Relaxed structures from a DFT study of the gas-phase protolysis Ir(Me-amd)(CO)2 + N2H4 → Ir(NH2NH)(CO)2 + HMe-amd; HMe-amd: N,N'-dimethylacetamidine, Me-amd: N,N'-dimethylacetamidinate

They can include metastable forms and fragments. Learned potentials proposed many of the starting structures.

The products' complex (6 C, 13 H, 1 Ir, 4 N and 2 O atoms, singlet), relaxed in ωB97X-D3(BJ):
26
pbc="F F F"
Ir -0.859 0.22 -1.877
C -1.488 -1.796 0.348
H -1.723 -1.723 1.422
H -1.162 -2.828 0.126
H -2.416 -1.611 -0.207
N -0.493 -0.811 -0.065
C 0.571 -0.632 0.664
C 0.852 -1.476 1.879
H 1.918 -1.471 2.136
H 0.537 -2.515 1.726
H 0.292 -1.072 2.739
N 1.443 0.339 0.345
C 2.571 0.743 1.158
H 3.025 1.625 0.686
H 2.28 1.021 2.186
H 3.346 -0.039 1.208
C -0.988 -1.42 -2.761
O -1.058 -2.441 -3.286
C -1.225 1.151 -3.431
O -1.456 1.746 -4.386
N -1.061 2.065 0.486
H -2.059 2.255 0.475
H -0.614 2.854 0.943
N -0.551 1.962 -0.852
H 1.056 1.036 -0.303
H -0.739 2.819 -1.36

The reactants' complex (6 C, 13 H, 1 Ir, 4 N and 2 O atoms, singlet), relaxed in ωB97X-D3(BJ):
26
pbc="F F F"
Ir -0.952 1.218 -1.277
C -2.339 -0.881 0.824
H -2.534 -0.925 1.909
H -1.876 -1.836 0.515
H -3.311 -0.788 0.318
N -1.518 0.257 0.48
C -0.34 0.503 1.055
C 0.175 -0.229 2.254
H 1.121 0.193 2.613
H 0.34 -1.281 1.974
H -0.569 -0.202 3.064
N 0.3 1.444 0.369
C 1.672 1.836 0.6
H 1.902 2.705 -0.033
H 1.836 2.141 1.647
H 2.378 1.024 0.352
C -2.303 0.742 -2.46
O -3.151 0.418 -3.162
C -0.062 2.165 -2.604
O 0.53 2.743 -3.4
N 0.706 -1.995 -0.847
H 0.746 -2.63 -1.64
H 0.222 -1.154 -1.152
N 2.009 -1.61 -0.413
H 2.358 -2.333 0.205
H 2.661 -1.525 -1.188
